Relaxed surfaces of ErOF (Pnma)

Miller indices refer to the conventional cell with roughly a = 6.0 Å, b = 3.6 Å, c = 6.6 Å. A slab's termination, or an adsorbate's site, needn't be the most stable one. Unless it was free, the lattice is the bulk crystal's, which may come from another functional.

A (101) slab (12 Er, 12 F and 12 O atoms), relaxed in r2SCAN:
36
Lattice="3.6243 0 0 0 8.8578 0 0 0 27.3014" pbc="T T F"
F 0.906 0.041 6.602
Er 2.718 8.289 7.812
F 2.718 6.135 8.102
O 0.906 3.979 8.193
Er 2.718 3.121 8.792
O 0.906 7.818 8.981
O 2.718 1.007 9.277
Er 0.906 5.725 9.598
O 2.718 4.634 10.309
Er 0.906 0.375 10.633
F 0.906 2.651 10.654
F 2.718 7.545 10.851
F 2.718 1.317 12.04
F 0.906 5.681 11.979
Er 2.718 3.582 12.249
O 0.906 8.289 12.655
Er 2.718 7.102 13.03
O 0.906 2.994 13.371
O 2.718 5.033 13.93
Er 0.906 0.925 14.271
O 2.718 8.596 14.646
Er 0.906 4.445 15.053
F 2.718 2.346 15.323
F 0.906 6.71 15.262
F 0.906 0.482 16.451
F 2.718 5.376 16.648
Er 2.718 7.652 16.668
O 0.906 3.393 16.993
Er 2.718 2.302 17.704
O 0.906 7.02 18.025
O 2.718 0.209 18.321
Er 0.906 4.906 18.51
O 2.718 4.049 19.108
F 0.906 1.892 19.2
Er 0.906 8.596 19.49
F 2.718 7.986 20.7

A (100) slab (8 Er, 8 F and 8 O atoms), relaxed in r2SCAN:
24
Lattice="3.6243 0 0 0 6.5505 0 0 0 26.9435" pbc="T T F"
F 2.718 5.185 7.859
O 2.718 2.573 8.394
Er 0.906 3.853 8.788
Er 2.718 0.543 9.189
O 0.906 6.011 9.579
F 0.906 2.328 10.431
F 2.718 4.349 10.624
O 2.718 0.545 11.374
Er 0.906 5.904 11.827
Er 2.718 2.652 12.128
O 0.906 3.837 12.605
F 0.906 1.019 13.35
F 2.718 5.531 13.594
O 2.718 2.714 14.339
Er 0.906 3.898 14.815
Er 2.718 0.647 15.116
O 0.906 6.005 15.57
F 0.906 2.201 16.319
F 2.718 4.223 16.513
O 2.718 0.539 17.364
Er 0.906 6.008 17.755
Er 2.718 2.697 18.155
O 0.906 3.978 18.549
F 0.906 1.365 19.084

A (301) slab (24 Er, 24 F and 24 O atoms), relaxed in r2SCAN with the first 28 atoms held:
72
Lattice="3.6243 0 0 0 20.5361 0 0 0 27.7391" pbc="T T F"
F 2.718 12.445 11.444
Er 0.906 6.039 11.518
Er 2.718 14.497 12.418
F 0.906 8.091 12.492
O 2.718 0.778 12.661
F 2.718 18.435 12.742
Er 2.718 3.002 12.79
O 0.906 4.261 12.861
O 2.718 10.007 12.976
Er 0.906 11.266 13.047
F 0.906 16.369 13.095
O 0.906 13.49 13.176
F 2.718 6.177 13.346
Er 0.906 20.307 13.42
Er 2.718 8.229 14.32
F 0.906 1.823 14.393
F 2.718 12.167 14.644
O 2.718 15.045 14.563
Er 2.718 17.27 14.692
O 0.906 18.529 14.763
O 2.718 3.739 14.878
Er 0.906 4.997 14.949
F 0.906 10.101 14.997
O 0.906 7.222 15.078
F 2.718 20.445 15.247
Er 0.906 14.038 15.321
Er 2.718 1.961 16.221
F 0.906 16.091 16.295
F 0.906 7.206 7.666
F 2.718 4.138 7.876
Er 2.718 6.221 8.57
O 2.718 13.217 8.719
O 0.906 16.452 8.904
F 2.718 10.586 9.051
Er 2.718 15.375 9.063
O 2.718 1.86 9.203
Er 0.906 3.122 9.221
O 0.906 5.32 9.457
Er 0.906 12.23 9.496
F 2.718 18.614 9.791
Er 2.718 0.163 10.565
O 2.718 7.155 10.561
F 0.906 14.197 10.557
F 2.718 4.273 10.942
Er 2.718 9.366 10.919
O 0.906 10.494 10.947
Er 0.906 17.524 10.891
O 2.718 16.215 11.044
F 0.906 2.192 11.229
O 0.906 19.806 11.253
F 2.718 5.808 16.51
O 2.718 8.73 16.486
O 0.906 12.321 16.695
F 0.906 3.727 16.797
Er 2.718 11.011 16.848
O 2.718 18.042 16.792
Er 0.906 19.17 16.82
O 0.906 0.844 17.178
Er 0.906 7.837 17.174
F 2.718 14.339 17.183
F 0.906 9.921 17.949
Er 2.718 16.305 18.243
O 2.718 2.679 18.282
Er 2.718 4.877 18.518
O 0.906 6.14 18.536
Er 0.906 13.16 18.676
F 0.906 17.95 18.688
O 2.718 12.083 18.835
O 0.906 15.318 19.02
Er 0.906 1.778 19.169
F 0.906 3.862 19.864
F 2.718 0.794 20.074

A (001) slab (8 Er, 8 F and 8 O atoms), relaxed in r2SCAN:
24
Lattice="3.6243 0 0 0 5.9625 0 0 0 27.1855" pbc="T T F"
F 0.906 3.886 6.929
Er 2.718 4.612 8.015
O 2.718 0.754 8.121
Er 0.906 1.209 9.262
O 0.906 4.998 9.297
F 2.718 2.959 9.523
F 2.718 0.02 10.977
O 0.906 2.023 11.364
Er 0.906 4.25 11.35
O 2.718 3.786 12.503
Er 2.718 1.583 12.578
F 0.906 5.765 13.029
F 0.906 2.783 14.157
Er 2.718 4.564 14.608
O 2.718 0.805 14.683
Er 0.906 1.269 15.835
O 0.906 5.004 15.821
F 2.718 3.001 16.209
F 2.718 5.94 17.662
O 0.906 2.017 17.888
Er 0.906 4.19 17.924
O 2.718 3.736 19.064
Er 2.718 1.631 19.17
F 0.906 0.905 20.256
